Relaxed point defects in WB (Cmcm)

Each is one defect in a periodic cell, named by the atoms that it adds and removes. Nearby atoms may have rearranged, and its site needn't be the most stable one. Unless it was free, the lattice is the bulk crystal's, which may come from another functional.

Ni in place of one W atom (B36NiW35), relaxed in r2SCAN:
72
Lattice="-9.4835 0 0 -3.1612 8.4557 3.0962 3.1612 0 -9.2886" pbc="T T T"
Ni -6.32 1.085 -8.504
W -3.132 1.209 -8.511
W -0.03 1.209 -8.515
B -1.578 0.503 -6.955
B -4.767 0.56 -6.991
B 1.607 0.558 -6.988
W -4.753 2.996 -6.983
W -1.578 3.012 -6.96
W 1.588 2.996 -6.979
B -6.32 4.734 -6.971
B -3.169 4.741 -6.969
B 0.007 4.747 -6.967
W -6.323 1.231 -5.391
W -3.157 1.22 -5.418
W -0.004 1.211 -5.403
B -6.325 3.702 -5.426
B -3.178 3.704 -5.435
B 0.017 3.714 -5.433
W -7.898 5.471 -5.422
W -4.744 5.452 -5.415
W -1.584 5.462 -5.425
B -4.743 7.912 -5.419
B -7.925 7.988 -5.418
B -1.559 7.99 -5.419
B -7.901 0.51 -3.872
B -4.733 0.517 -3.873
B -1.589 0.515 -3.868
W -7.905 3.016 -3.873
W -4.741 3.013 -3.874
W -1.581 3.015 -3.871
B -6.323 4.748 -3.87
B -3.161 4.741 -3.875
B 0.001 4.753 -3.878
W -9.481 7.248 -3.87
W -6.335 7.23 -3.859
W -3.147 7.23 -3.86
W 0.002 1.226 -2.356
W -6.319 1.213 -2.339
W -3.165 1.219 -2.325
B -9.485 3.702 -2.315
B -6.341 3.699 -2.306
B -3.143 3.696 -2.307
W -4.74 5.447 -2.327
W -7.909 5.452 -2.322
W -1.58 5.451 -2.325
B -4.74 7.927 -2.32
B -1.578 7.948 -2.331
B -7.908 7.952 -2.328
B -4.743 0.508 -0.786
B -7.929 0.562 -0.751
B -1.552 0.558 -0.751
W -7.915 2.997 -0.756
W -4.743 3.01 -0.779
W -1.566 2.999 -0.756
B -9.484 4.737 -0.764
B -6.328 4.739 -0.77
B -3.154 4.737 -0.772
W -9.483 7.227 -0.78
W -6.321 7.232 -0.774
W -3.162 7.224 -0.764
B -9.485 3.698 0.777
B -6.325 3.695 0.773
B -3.159 3.697 0.775
W -4.739 5.45 0.775
W -11.069 5.455 0.777
W -7.902 5.457 0.782
B -11.065 7.95 0.782
B -7.905 7.929 0.772
B -4.74 7.952 0.782
W -9.495 7.231 2.31
W -6.31 7.232 2.31
W -3.163 7.252 2.324
